Relaxed structures from a DFT study of an adlayer of MoCp on Mo/Si-terminated tetragonal MoSi2(110)

They can include metastable forms and reference structures, such as a clean host or a free molecule. Learned potentials proposed many of the starting structures, and made any amorphous part.

A slab (45 C, 45 H, 45 Mo and 72 Si atoms), relaxed in rev-vdW-DF2 with the first 54 atoms held:
207
Lattice="13.6297 0 0 -6.8034 11.8102 0 0 0 27.5" pbc="T T F"
Si 3.422 0.648 6
Si 7.966 0.648 6
Si 12.509 0.648 6
Mo 1.138 1.968 6
Mo 5.681 1.968 6
Mo 10.224 1.968 6
Si -1.147 3.289 6
Si 3.396 3.289 6
Si 7.94 3.289 6
Si 1.154 4.585 6
Si 5.698 4.585 6
Si 10.241 4.585 6
Mo -1.13 5.905 6
Mo 3.413 5.905 6
Mo 7.956 5.905 6
Si -3.415 7.226 6
Si 1.129 7.226 6
Si 5.672 7.226 6
Si -1.113 8.521 6
Si 3.43 8.521 6
Si 7.973 8.521 6
Mo -3.398 9.842 6
Mo 1.145 9.842 6
Mo 5.689 9.842 6
Si -5.683 11.162 6
Si -1.139 11.162 6
Si 3.404 11.162 6
Mo 0 0 8.273
Mo 4.543 0 8.273
Mo 9.086 0 8.273
Si 2.259 1.321 8.273
Si 6.802 1.321 8.273
Si 11.345 1.321 8.273
Si 0.017 2.616 8.273
Si 4.56 2.616 8.273
Si 9.103 2.616 8.273
Mo -2.268 3.937 8.273
Mo 2.275 3.937 8.273
Mo 6.819 3.937 8.273
Si -0.009 5.257 8.273
Si 4.534 5.257 8.273
Si 9.077 5.257 8.273
Si -2.251 6.553 8.273
Si 2.292 6.553 8.273
Si 6.835 6.553 8.273
Mo -4.536 7.873 8.273
Mo 0.008 7.873 8.273
Mo 4.551 7.873 8.273
Si -2.277 9.194 8.273
Si 2.266 9.194 8.273
Si 6.809 9.194 8.273
Si -4.519 10.49 8.273
Si 0.024 10.49 8.273
Si 4.568 10.49 8.273
Si 12.513 0.637 10.535
Si 3.417 0.658 10.538
Si 7.953 0.663 10.53
Mo 1.143 1.974 10.511
Mo 5.678 1.99 10.531
Mo 10.22 1.964 10.518
Si -1.139 3.287 10.528
Si 7.949 3.307 10.549
Mo -1.117 5.92 10.537
Si 5.666 7.219 10.545
Si 3.405 8.523 10.546
Mo -3.382 9.848 10.518
Mo 5.696 9.843 10.51
Mo 1.154 9.86 10.546
Si -5.678 11.157 10.516
Si 3.431 11.156 10.528
Si 3.384 3.294 10.589
Si 1.149 4.594 10.617
Si 5.694 4.585 10.589
Si 10.241 4.598 10.555
Mo 3.393 5.881 10.563
Mo 7.949 5.902 10.56
Si -3.398 7.224 10.562
Si 1.117 7.23 10.585
Si -1.123 8.545 10.601
Si 7.968 8.519 10.553
Si -1.134 11.145 10.586
Mo 9.125 0.04 12.703
Si 6.74 1.229 12.726
Mo 11.363 3.872 12.673
Mo 4.532 7.836 12.687
Mo 9.07 7.86 12.738
Si -4.552 10.521 12.663
Mo 6.81 11.808 12.706
Si 2.215 1.313 12.791
Si 11.469 1.353 12.767
Si 0.035 2.577 12.781
Si 4.522 2.581 12.808
Si 9.168 2.689 12.821
Si -2.22 6.517 12.837
Si 6.749 6.617 12.832
Si 2.304 6.677 12.849
Mo 0.001 7.872 12.782
Si 6.799 9.22 12.793
Si 4.452 10.323 12.754
Mo -2.264 11.803 12.761
Mo 2.221 3.932 12.892
Mo 6.828 3.953 12.874
Si -0.124 5.11 12.885
Si 4.478 5.218 12.863
Si 9.232 5.25 12.924
Si -2.295 9.1 13.001
Si 2.239 9.24 12.951
Si 0.084 10.506 12.976
H -4.116 8.614 14.419
H 6.115 4.526 14.473
H 7.16 0.3 14.564
H 5.185 7.899 14.665
Mo 7.874 1.908 14.756
Mo 4.828 11.508 14.774
Mo 7.924 5.922 14.895
Mo 0.689 6.301 14.863
Mo 10.458 1.869 15.008
C 8.934 7.802 15.018
Mo -1.633 10.58 15.049
H -0.876 3.801 15.07
Mo 2.99 5.62 15.085
H -4.676 10.233 15.137
Mo 1.912 11.22 15.136
H 3.063 0.943 15.18
C 6.638 3.635 15.154
C 4.53 7.323 15.354
H 6.899 8.687 15.42
H 7.121 10.955 15.418
H 2.737 8.581 15.495
H 8.829 4.031 15.642
H -2.875 6.655 15.584
C 3.451 0.098 15.742
H 4.652 2.818 15.684
H -1.645 5.545 15.743
C 7.677 7.995 15.709
C -3.845 10.572 15.741
C -3.906 6.885 15.803
H -0.221 1.354 15.89
C -1.398 3.234 15.861
C 3.293 7.748 15.905
H -1.003 8.044 15.912
H 4.843 9.524 15.901
C 5.636 3.119 16.043
C 7.791 3.956 16.034
H 5.921 5.689 16.06
H 0.99 8.663 16.146
C 12.513 1.879 16.2
C 4.997 6.245 16.163
C 0.117 10.69 16.301
H 10.469 4.528 16.41
C 6.661 10.779 16.401
C 10.965 3.57 16.475
C -0.935 5.894 16.484
C 1.086 9.668 16.526
C -0.533 7.28 16.552
C 5.411 10.12 16.631
C 4.458 0.154 16.745
Mo 0.79 4.187 16.684
H 1.977 1.421 16.771
C -3.174 9.821 16.75
C 7.488 0.057 16.948
C 7.736 7.253 16.92
H 5.032 1.03 17.008
C 8.972 6.568 16.968
H -3.341 8.784 17.01
H 7.003 1.024 17.067
C 11.493 1.41 17.082
H 3.637 3.525 17.14
C 3.007 6.968 17.058
C 4.087 6.05 17.215
C 10.55 2.472 17.263
C 2.162 10.161 17.31
C 1.801 2.275 17.408
C 6.093 3.218 17.382
C 7.395 3.711 17.392
C -2.257 10.682 17.373
H 11.501 0.454 17.601
C 2.663 3.406 17.581
H 3.017 9.592 17.636
C 7.269 11.015 17.641
C 1.918 11.517 17.576
H 2.145 7.078 17.712
H 6.941 7.186 17.659
C -0.81 5.324 17.815
H 9.28 5.884 17.758
H -5.396 11.483 17.808
H 9.665 2.441 17.892
H 4.234 5.331 18.012
C -0.225 7.548 17.951
C 5.303 9.921 18.043
H 9.354 0.36 18.167
H -1.485 4.551 18.183
H -1.573 10.411 18.172
C 0.733 2.401 18.348
H 5.533 2.918 18.269
H 8.017 3.844 18.275
H 0.112 8.504 18.345
H -0.076 1.69 18.48
C 2.051 4.268 18.568
H 4.524 9.384 18.577
C 6.437 10.469 18.648
C -0.39 6.41 18.685
H 2.437 5.192 18.985
C 0.892 3.599 19.05
H 6.646 10.478 19.717
H 0.217 3.976 19.814
H -0.206 6.315 19.756

A slab (45 C, 45 H, 45 Mo and 72 Si atoms), relaxed in rev-vdW-DF2 with the first 54 atoms held:
207
Lattice="13.6297 0 0 -6.8034 11.8102 0 0 0 27.5" pbc="T T F"
Si 3.422 0.648 6
Si 7.966 0.648 6
Si 12.509 0.648 6
Mo 1.138 1.968 6
Mo 5.681 1.968 6
Mo 10.224 1.968 6
Si -1.147 3.289 6
Si 3.396 3.289 6
Si 7.94 3.289 6
Si 1.154 4.585 6
Si 5.698 4.585 6
Si 10.241 4.585 6
Mo -1.13 5.905 6
Mo 3.413 5.905 6
Mo 7.956 5.905 6
Si -3.415 7.226 6
Si 1.129 7.226 6
Si 5.672 7.226 6
Si -1.113 8.521 6
Si 3.43 8.521 6
Si 7.973 8.521 6
Mo -3.398 9.842 6
Mo 1.145 9.842 6
Mo 5.689 9.842 6
Si -5.683 11.162 6
Si -1.139 11.162 6
Si 3.404 11.162 6
Mo 0 0 8.273
Mo 4.543 0 8.273
Mo 9.086 0 8.273
Si 2.259 1.321 8.273
Si 6.802 1.321 8.273
Si 11.345 1.321 8.273
Si 0.017 2.616 8.273
Si 4.56 2.616 8.273
Si 9.103 2.616 8.273
Mo -2.268 3.937 8.273
Mo 2.275 3.937 8.273
Mo 6.819 3.937 8.273
Si -0.009 5.257 8.273
Si 4.534 5.257 8.273
Si 9.077 5.257 8.273
Si -2.251 6.553 8.273
Si 2.292 6.553 8.273
Si 6.835 6.553 8.273
Mo -4.536 7.873 8.273
Mo 0.008 7.873 8.273
Mo 4.551 7.873 8.273
Si -2.277 9.194 8.273
Si 2.266 9.194 8.273
Si 6.809 9.194 8.273
Si -4.519 10.49 8.273
Si 0.024 10.49 8.273
Si 4.568 10.49 8.273
Mo 10.216 1.964 10.542
Si -1.137 3.273 10.529
Si 7.933 3.285 10.548
Si 10.231 4.587 10.512
Mo -1.114 5.899 10.543
Mo 7.96 5.915 10.478
Si -3.424 7.234 10.532
Si 5.682 7.219 10.535
Mo -3.396 9.81 10.512
Mo 5.684 9.828 10.541
Mo 1.144 9.853 10.545
Si -5.68 11.141 10.51
Si -1.144 11.158 10.549
Si 3.393 11.178 10.543
Si 3.403 0.648 10.56
Si 12.486 0.65 10.551
Si 7.962 0.666 10.559
Mo 1.14 1.969 10.565
Mo 5.673 1.974 10.558
Si 3.392 3.289 10.607
Si 1.161 4.568 10.617
Si 5.67 4.603 10.588
Mo 3.401 5.89 10.573
Si 1.146 7.219 10.587
Si -1.126 8.53 10.582
Si 3.415 8.516 10.558
Si 7.956 8.512 10.559
Mo 11.345 3.902 12.721
Mo 6.852 4.026 12.7
Si 9.033 5.259 12.722
Si -2.311 6.427 12.654
Si -4.525 10.5 12.696
Si 4.538 10.461 12.725
Mo -6.781 11.791 12.711
Mo -2.267 11.796 12.738
Mo 9.074 0.058 12.831
Si 6.737 1.207 12.814
Si -0.033 2.525 12.782
Si 4.5 2.518 12.847
Si 9.079 2.689 12.797
Si 0.048 5.346 12.829
Si 6.87 6.575 12.782
Mo -4.51 7.832 12.757
Mo 0.032 7.903 12.81
Mo 4.56 7.936 12.788
Si 2.256 9.395 12.802
Si -0.011 10.503 12.823
Si 11.351 1.388 12.882
Si 2.326 6.426 12.9
Si 6.893 9.21 12.928
Si -2.249 9.297 12.909
Si 2.211 1.202 12.97
Mo 2.249 3.866 12.952
Si 4.663 5.355 12.99
H 10.43 4.048 14.485
H -0.717 8.036 14.624
Mo 2.579 8.036 14.72
H 1.793 11.483 14.744
Mo -2.669 7.626 14.767
Mo 4.705 11.595 14.832
Mo 7.379 2.399 14.89
Mo -0.091 3.853 14.88
H -1.276 6.186 14.859
Mo 5.156 9.088 14.914
Mo 0.209 1.192 15.021
Mo 4.918 3.735 14.96
Mo 5.456 1.167 15.13
C -2.243 4.168 15.092
C 0.43 7.997 15.054
H -3.789 10.39 15.053
C 2.392 3.869 15.226
H 8.669 5.116 15.28
C 9.399 0.194 15.388
H 0.912 5.838 15.432
H 2.882 1.691 15.498
H 9.435 2.415 15.508
H 3.122 5.988 15.494
H 0.532 10.181 15.549
C -1.73 5.454 15.586
H 7.725 10.159 15.612
C 1.004 6.872 15.742
H 8.235 8.278 15.671
C -3.541 9.538 15.673
C 3.161 2.706 15.765
C 3.211 4.959 15.82
C 0.841 9.166 15.781
H 1.382 3.831 15.938
H 6.188 4.982 15.94
C 9.096 1.491 16.029
C -4.373 8.43 15.99
H 11.32 2.175 16.12
C 11.734 3.169 16.074
H 6.786 7.028 16.102
C 8.299 4.607 16.17
H -1.452 10.061 16.242
C -6.064 11.046 16.199
C 6.902 4.173 16.345
C -2.284 9.368 16.301
H 3.099 10.096 16.431
C 3.127 11.172 16.447
H 2.764 0.092 16.467
C 1.693 0.188 16.603
H 4.19 6.974 16.58
C 6.294 11.521 16.618
C 6.254 7.763 16.708
H 5.37 10.894 16.693
C -1.002 5.173 16.772
C -3.615 7.564 16.835
C 3.901 3.092 16.937
C 3.933 4.508 16.94
C 1.646 7.346 16.921
C 4.825 7.798 16.878
C -2.323 8.156 17.022
C 1.517 8.742 16.953
C -1.092 3.794 17.067
H 9.647 6.643 17.272
C 5.682 0.535 17.371
C -0.337 0.887 17.404
C 1.03 1.206 17.369
C 9.504 1.393 17.407
H 6.068 1.576 17.378
C 8.949 4.521 17.392
H -0.423 5.883 17.352
H 0.918 11.42 17.415
H 10.003 4.722 17.572
H 4.51 5.125 17.628
H -1.502 7.753 17.608
C 10.004 0.136 17.656
H 4.306 2.455 17.71
H 2.177 6.739 17.652
C 6.817 8.543 17.748
H 1.861 9.39 17.749
H 1.511 2.058 17.841
C 6.804 3.867 17.779
C -0.1 11.388 17.776
H 12.488 1.408 17.91
H -0.657 3.337 17.948
H 7.873 8.737 17.91
C 4.568 8.604 18.043
H 9.465 2.21 18.12
C 4.529 0.214 18.224
H 3.585 0.746 18.281
H 5.924 3.521 18.307
C 8.024 4.075 18.378
H 3.593 8.819 18.469
C 5.779 9.054 18.556
H 3.553 11.566 18.616
C -0.616 10.534 18.723
C -1.969 10.927 18.996
H -0.093 9.704 19.201
H 8.252 3.884 19.427
H 5.911 9.715 19.411
H -2.643 10.44 19.701

A slab (45 C, 45 H, 45 Mo and 72 Si atoms), relaxed in rev-vdW-DF2 with the first 54 atoms held:
207
Lattice="13.6297 0 0 -6.8034 11.8102 0 0 0 27.5" pbc="T T F"
Si 3.422 0.648 6
Si 7.966 0.648 6
Si 12.509 0.648 6
Mo 1.138 1.968 6
Mo 5.681 1.968 6
Mo 10.224 1.968 6
Si -1.147 3.289 6
Si 3.396 3.289 6
Si 7.94 3.289 6
Si 1.154 4.585 6
Si 5.698 4.585 6
Si 10.241 4.585 6
Mo -1.13 5.905 6
Mo 3.413 5.905 6
Mo 7.956 5.905 6
Si -3.415 7.226 6
Si 1.129 7.226 6
Si 5.672 7.226 6
Si -1.113 8.521 6
Si 3.43 8.521 6
Si 7.973 8.521 6
Mo -3.398 9.842 6
Mo 1.145 9.842 6
Mo 5.689 9.842 6
Si -5.683 11.162 6
Si -1.139 11.162 6
Si 3.404 11.162 6
Mo 0 0 8.273
Mo 4.543 0 8.273
Mo 9.086 0 8.273
Si 2.259 1.321 8.273
Si 6.802 1.321 8.273
Si 11.345 1.321 8.273
Si 0.017 2.616 8.273
Si 4.56 2.616 8.273
Si 9.103 2.616 8.273
Mo -2.268 3.937 8.273
Mo 2.275 3.937 8.273
Mo 6.819 3.937 8.273
Si -0.009 5.257 8.273
Si 4.534 5.257 8.273
Si 9.077 5.257 8.273
Si -2.251 6.553 8.273
Si 2.292 6.553 8.273
Si 6.835 6.553 8.273
Mo -4.536 7.873 8.273
Mo 0.008 7.873 8.273
Mo 4.551 7.873 8.273
Si -2.277 9.194 8.273
Si 2.266 9.194 8.273
Si 6.809 9.194 8.273
Si -4.519 10.49 8.273
Si 0.024 10.49 8.273
Si 4.568 10.49 8.273
Si 3.412 3.264 10.504
Si 1.137 4.576 10.52
Mo 3.419 5.878 10.507
Mo 7.959 5.9 10.542
Si 1.13 7.236 10.504
Si 5.674 7.205 10.544
Si -1.1 8.536 10.522
Si 7.963 8.523 10.529
Mo -3.393 9.848 10.487
Mo 5.674 9.826 10.531
Si -5.689 11.152 10.517
Si 3.413 0.645 10.551
Si 7.96 0.647 10.612
Si 12.482 0.641 10.58
Mo 1.125 1.953 10.553
Mo 5.697 1.956 10.551
Mo 10.223 1.988 10.604
Si -1.163 3.295 10.578
Si 7.945 3.281 10.588
Si 5.707 4.574 10.557
Si 10.233 4.602 10.609
Mo -1.142 5.907 10.559
Si -3.409 7.238 10.569
Si 3.424 8.519 10.573
Mo 1.15 9.847 10.554
Si -1.138 11.175 10.572
Si 3.4 11.159 10.589
Si 2.248 6.483 12.625
Mo 0.008 0.005 12.726
Si 4.523 2.604 12.729
Mo 2.288 3.933 12.701
Mo 4.544 7.83 12.741
Mo -4.504 7.948 12.728
Si -2.275 9.225 12.698
Si -4.518 10.529 12.7
Si -0.018 2.585 12.814
Mo 6.826 3.921 12.812
Si 4.551 5.235 12.828
Si -0.007 5.368 12.772
Si 9.055 5.422 12.803
Si 6.813 6.584 12.809
Mo 0.055 7.886 12.771
Si 6.815 9.175 12.764
Si 0.023 10.439 12.788
Mo -2.275 11.778 12.784
Mo 2.311 11.78 12.849
Si 2.198 1.298 12.926
Si 11.387 1.421 12.904
Si 9.079 2.518 12.878
Mo -2.279 3.994 12.944
Si -2.19 6.728 12.912
Si 2.345 9.252 12.927
Si 4.581 10.344 12.86
Si 6.776 1.337 13.019
H 6.026 3.861 14.619
H -0.731 7.875 14.692
H 8.516 0.169 14.8
Mo 0.364 4.009 14.774
Mo 2.789 5.167 14.819
Mo 2.197 7.539 14.793
Mo 4.754 11.683 14.828
Mo 9.137 4.106 14.895
H -4.991 8.993 15.01
Mo -0.81 11.451 15.004
Mo 0.189 1.276 15.099
Mo -3.468 6.374 15.054
H -2.317 9.251 15.108
H 0.915 10.273 15.149
H 3.385 1.089 15.213
C 6.988 3.926 15.235
C -1.946 3.998 15.161
H -0.846 5.934 15.236
H -4.411 11.193 15.239
C 9.54 0.092 15.332
C 0.18 8.234 15.27
Mo 4.225 8.977 15.26
H 4.934 5.968 15.351
H 6.851 7.864 15.444
H 6.881 10.001 15.383
H 7.605 1.803 15.572
H 10.051 2.207 15.657
H 7.037 6.085 15.684
C -4.329 8.425 15.659
C -2.91 8.593 15.737
C 4.217 0.706 15.79
H 5.542 2.461 15.809
H 3.687 3.003 15.784
H 10.658 3.73 15.777
C -1.626 5.346 15.767
C 0.219 9.647 15.779
C 7.633 2.828 15.914
C 4.896 6.887 15.94
C 7.148 10.909 15.903
C -5.211 11.535 15.884
C 7.337 5.101 15.974
C 10.094 1.205 16.062
C 5.366 1.46 16.146
H 11.993 2.025 16.085
C -1.157 3.018 16.066
C 5.958 7.841 16.058
H 2.531 9.805 16.085
C 3.077 10.776 16.222
C 0.637 7.393 16.385
H 1.234 3.226 16.48
C 3.357 3.702 16.542
H 0.412 6.347 16.531
H -3.247 10.519 16.618
C -2.528 11.319 16.572
C 1.956 4.061 16.704
C 8.925 7.552 16.725
C -2.431 7.83 16.8
C 6.323 11.65 16.811
C 1.614 0.753 16.892
C 3.88 7.259 16.872
C 8.322 3.334 17.028
H 7.925 7.279 17.021
C 6.113 0.746 17.137
C 8.137 4.737 17.074
H -1.399 7.757 17.114
H 2.453 1.375 17.184
C -1.369 5.046 17.213
H 3.006 6.677 17.155
C 5.657 8.692 17.168
C 0.693 9.55 17.166
H 5.345 11.362 17.19
C 0.326 0.837 17.433
C -1.101 3.73 17.365
C -3.53 7.138 17.381
C -1.398 11.374 17.407
C 10.221 0.865 17.459
C 0.91 8.251 17.514
H 7.046 1.05 17.6
C 4.37 8.367 17.621
H 6.306 9.452 17.583
C 3.267 11.319 17.573
H 8.906 2.76 17.737
C 4.077 4.134 17.667
H 5.152 4.026 17.821
H 0.939 10.408 17.784
H 8.52 5.379 17.854
C 1.888 4.712 18.003
H -1.328 5.777 18.02
H -1.125 10.591 18.105
H 0.009 1.522 18.211
H -3.466 6.455 18.222
H 10.515 1.547 18.259
H -0.838 3.271 18.319
H 3.823 8.854 18.421
H 0.987 5.11 18.462
H 1.273 7.891 18.48
H 3.355 10.747 18.493
C 3.162 4.745 18.562
H 3.425 5.209 19.512

A slab (45 C, 45 H, 45 Mo and 72 Si atoms), relaxed in rev-vdW-DF2 with the first 54 atoms held:
207
Lattice="13.6297 0 0 -6.8034 11.8102 0 0 0 27.5" pbc="T T F"
Si 3.422 0.648 6
Si 7.966 0.648 6
Si 12.509 0.648 6
Mo 1.138 1.968 6
Mo 5.681 1.968 6
Mo 10.224 1.968 6
Si -1.147 3.289 6
Si 3.396 3.289 6
Si 7.94 3.289 6
Si 1.154 4.585 6
Si 5.698 4.585 6
Si 10.241 4.585 6
Mo -1.13 5.905 6
Mo 3.413 5.905 6
Mo 7.956 5.905 6
Si -3.415 7.226 6
Si 1.129 7.226 6
Si 5.672 7.226 6
Si -1.113 8.521 6
Si 3.43 8.521 6
Si 7.973 8.521 6
Mo -3.398 9.842 6
Mo 1.145 9.842 6
Mo 5.689 9.842 6
Si -5.683 11.162 6
Si -1.139 11.162 6
Si 3.404 11.162 6
Mo 0 0 8.273
Mo 4.543 0 8.273
Mo 9.086 0 8.273
Si 2.259 1.321 8.273
Si 6.802 1.321 8.273
Si 11.345 1.321 8.273
Si 0.017 2.616 8.273
Si 4.56 2.616 8.273
Si 9.103 2.616 8.273
Mo -2.268 3.937 8.273
Mo 2.275 3.937 8.273
Mo 6.819 3.937 8.273
Si -0.009 5.257 8.273
Si 4.534 5.257 8.273
Si 9.077 5.257 8.273
Si -2.251 6.553 8.273
Si 2.292 6.553 8.273
Si 6.835 6.553 8.273
Mo -4.536 7.873 8.273
Mo 0.008 7.873 8.273
Mo 4.551 7.873 8.273
Si -2.277 9.194 8.273
Si 2.266 9.194 8.273
Si 6.809 9.194 8.273
Si -4.519 10.49 8.273
Si 0.024 10.49 8.273
Si 4.568 10.49 8.273
Si 12.517 0.648 10.526
Mo 1.13 1.971 10.517
Mo 5.679 1.969 10.527
Mo -1.131 5.902 10.528
Mo 3.395 5.888 10.544
Si 1.137 7.236 10.549
Si 5.686 7.207 10.546
Si 3.424 8.531 10.54
Si 8.001 8.506 10.531
Mo -3.385 9.864 10.517
Mo 1.168 9.874 10.541
Mo 5.709 9.868 10.486
Si -5.664 11.159 10.546
Si 3.419 11.161 10.52
Si 3.41 0.638 10.551
Si 7.939 0.664 10.564
Mo 10.235 1.99 10.572
Si -1.141 3.296 10.553
Si 3.389 3.3 10.552
Si 7.922 3.303 10.579
Si 1.161 4.592 10.563
Si 5.696 4.586 10.599
Si 10.222 4.608 10.588
Mo 7.943 5.881 10.568
Si -3.416 7.238 10.558
Si -1.112 8.543 10.564
Si -1.128 11.143 10.589
Si 6.832 9.144 12.633
Mo 9.161 0.088 12.739
Si 4.521 2.56 12.699
Si -0.049 5.181 12.717
Si -2.242 6.585 12.746
Mo -4.519 7.899 12.711
Mo 0.038 7.856 12.717
Mo 4.561 7.866 12.654
Si 4.498 10.316 12.703
Si 2.249 1.341 12.781
Si 11.487 1.356 12.782
Si 0.074 2.588 12.813
Si 9.107 2.783 12.822
Mo -2.255 3.912 12.82
Mo 2.209 3.955 12.847
Si 4.524 5.29 12.833
Si 2.345 6.754 12.833
Si -4.565 10.453 12.813
Mo -6.79 11.804 12.764
Mo -2.305 11.773 12.818
Si 6.704 1.204 12.859
Mo 6.778 3.921 12.857
Si -2.174 9.085 12.938
Si 9.109 5.376 13.041
Si 6.821 6.639 13.002
Si 2.253 9.264 12.978
Si 0.06 10.473 12.961
H -1.832 4.841 14.525
H -5.863 11.187 14.528
H 5.6 3.916 14.637
Mo 0.798 6.144 14.817
Mo -3.099 10.339 14.75
Mo 4.652 11.556 14.759
Mo 7.944 1.901 14.866
Mo 10.412 2.042 14.947
H 3.965 2.497 14.916
Mo 3.068 5.601 14.966
H 6.24 8.896 14.978
Mo 1.895 11.067 15.047
H 8.413 4.486 15.085
C 6.8 11.089 15.117
H -0.03 2.76 15.166
C -1.934 3.929 15.207
H 5.926 5.763 15.223
H -5.111 9.223 15.227
C 6.361 3.426 15.293
Mo 7.944 6.22 15.271
H -2.873 7.634 15.252
H 4.234 7.876 15.341
C 6.145 9.861 15.467
H 2.088 0.84 15.628
H -0.493 9.364 15.592
C 3.375 2.626 15.811
H 5.295 1.537 15.934
C -0.804 3.283 15.851
Mo 1.48 3.804 15.891
C 7.499 4.119 15.863
C -3.763 7.516 15.872
C 8.704 8.361 15.871
H 9.745 4.525 16.018
C 13.235 0.24 16.108
C 6.071 2.27 16.097
C 10.608 3.898 16.134
H -1.377 5.979 16.117
C 4.426 7.121 16.123
H 1.914 8.24 16.061
H 0.056 1.207 16.154
C 2.365 1.717 16.206
C 5.576 6.24 16.168
C 0.327 9.811 16.151
C 1.597 9.225 16.406
C 5.352 10.099 16.597
H 4.12 0.092 16.702
C -0.552 6.338 16.733
C 3.525 3.63 16.823
C 0.302 11.092 16.756
H -0.557 11.743 16.756
H 4.335 4.347 16.92
C 9.719 6.594 16.934
C 7.849 7.912 16.901
C -1.316 2.695 17.037
C 7.91 3.33 16.981
H -5.314 11.248 17.023
C 5.506 11.454 16.999
C 7.026 2.24 17.133
H 4.777 9.327 17.086
C -3.062 10.937 17.074
C 10.969 3.059 17.213
H 6.9 8.343 17.188
C 2.333 10.129 17.222
C 0.506 5.471 17.269
H -3.158 5.895 17.274
C 1.546 11.286 17.422
C 1.906 2.112 17.498
H 0.174 4.435 17.498
C 5.675 5.758 17.497
C 8.457 6.794 17.532
C 3.906 7.187 17.451
H -1.392 8.248 17.458
C -4.448 10.824 17.51
C -0.646 7.465 17.553
H 8.695 3.587 17.68
H 3.28 9.957 17.705
H 11.811 0.113 17.843
H -0.763 2.096 17.75
H 6.356 4.991 17.848
H 3.038 7.75 17.773
C 2.594 3.293 17.862
H 8.666 0.34 17.997
H 7.038 1.532 17.954
H 1.187 1.584 18.115
H 10.376 2.796 18.085
C -2.306 10.22 18.093
H -1.227 10.182 18.174
C 4.689 6.374 18.281
C 1.032 6.187 18.41
H 8.061 6.255 18.386
C 0.33 7.372 18.574
C -4.51 10.032 18.64
H 2.446 3.853 18.781
H 1.848 5.846 19.043
C -3.181 9.659 19.004
H -5.423 9.732 19.155
H 4.523 6.199 19.344
H 0.507 8.122 19.345
H -2.899 9.045 19.859

A slab (36 Mo and 72 Si atoms), relaxed in rev-vdW-DF2 with the first 54 atoms held:
108
Lattice="13.6297 0 0 -6.8034 11.8102 0 0 0 27.5" pbc="T T F"
Si 3.422 0.648 6
Si 7.966 0.648 6
Si 12.509 0.648 6
Mo 1.138 1.968 6
Mo 5.681 1.968 6
Mo 10.224 1.968 6
Si -1.147 3.289 6
Si 3.396 3.289 6
Si 7.94 3.289 6
Si 1.154 4.585 6
Si 5.698 4.585 6
Si 10.241 4.585 6
Mo -1.13 5.905 6
Mo 3.413 5.905 6
Mo 7.956 5.905 6
Si -3.415 7.226 6
Si 1.129 7.226 6
Si 5.672 7.226 6
Si -1.113 8.521 6
Si 3.43 8.521 6
Si 7.973 8.521 6
Mo -3.398 9.842 6
Mo 1.145 9.842 6
Mo 5.689 9.842 6
Si -5.683 11.162 6
Si -1.139 11.162 6
Si 3.404 11.162 6
Mo 0 0 8.273
Mo 4.543 0 8.273
Mo 9.086 0 8.273
Si 2.259 1.321 8.273
Si 6.802 1.321 8.273
Si 11.345 1.321 8.273
Si 0.017 2.616 8.273
Si 4.56 2.616 8.273
Si 9.103 2.616 8.273
Mo -2.268 3.937 8.273
Mo 2.275 3.937 8.273
Mo 6.819 3.937 8.273
Si -0.009 5.257 8.273
Si 4.534 5.257 8.273
Si 9.077 5.257 8.273
Si -2.251 6.553 8.273
Si 2.292 6.553 8.273
Si 6.835 6.553 8.273
Mo -4.536 7.873 8.273
Mo 0.008 7.873 8.273
Mo 4.551 7.873 8.273
Si -2.277 9.194 8.273
Si 2.266 9.194 8.273
Si 6.809 9.194 8.273
Si -4.519 10.49 8.273
Si 0.024 10.49 8.273
Si 4.568 10.49 8.273
Mo 1.138 1.968 10.519
Mo 5.681 1.968 10.519
Mo 10.224 1.968 10.519
Mo -1.13 5.905 10.519
Mo 3.413 5.905 10.519
Mo 7.957 5.905 10.519
Mo -3.398 9.842 10.519
Mo 1.145 9.842 10.519
Mo 5.689 9.842 10.519
Si 3.423 0.648 10.57
Si 7.966 0.648 10.57
Si 12.509 0.648 10.57
Si -1.147 3.289 10.57
Si 3.397 3.289 10.57
Si 7.94 3.289 10.57
Si 1.155 4.585 10.57
Si 5.698 4.585 10.57
Si 10.241 4.585 10.57
Si -3.414 7.226 10.57
Si 1.129 7.226 10.57
Si 5.672 7.226 10.57
Si -1.113 8.521 10.57
Si 3.43 8.521 10.57
Si 7.973 8.521 10.57
Si -5.682 11.162 10.57
Si -1.139 11.162 10.57
Si 3.404 11.162 10.57
Mo 0 0 12.717
Mo 4.543 0 12.717
Mo 9.087 0 12.717
Mo -2.268 3.937 12.717
Mo 2.276 3.936 12.717
Mo 6.819 3.937 12.717
Mo -4.535 7.874 12.717
Mo 0.008 7.873 12.717
Mo 4.551 7.873 12.717
Si 2.239 1.331 12.827
Si 6.782 1.332 12.827
Si 11.325 1.332 12.828
Si 0.036 2.605 12.827
Si 4.58 2.605 12.827
Si 9.123 2.605 12.827
Si -0.029 5.268 12.827
Si 4.514 5.268 12.827
Si 9.058 5.268 12.827
Si -2.231 6.542 12.827
Si 2.312 6.541 12.827
Si 6.855 6.541 12.827
Si -2.296 9.205 12.827
Si 2.247 9.205 12.827
Si 6.79 9.205 12.827
Si -4.499 10.479 12.827
Si 0.044 10.478 12.827
Si 4.587 10.478 12.827
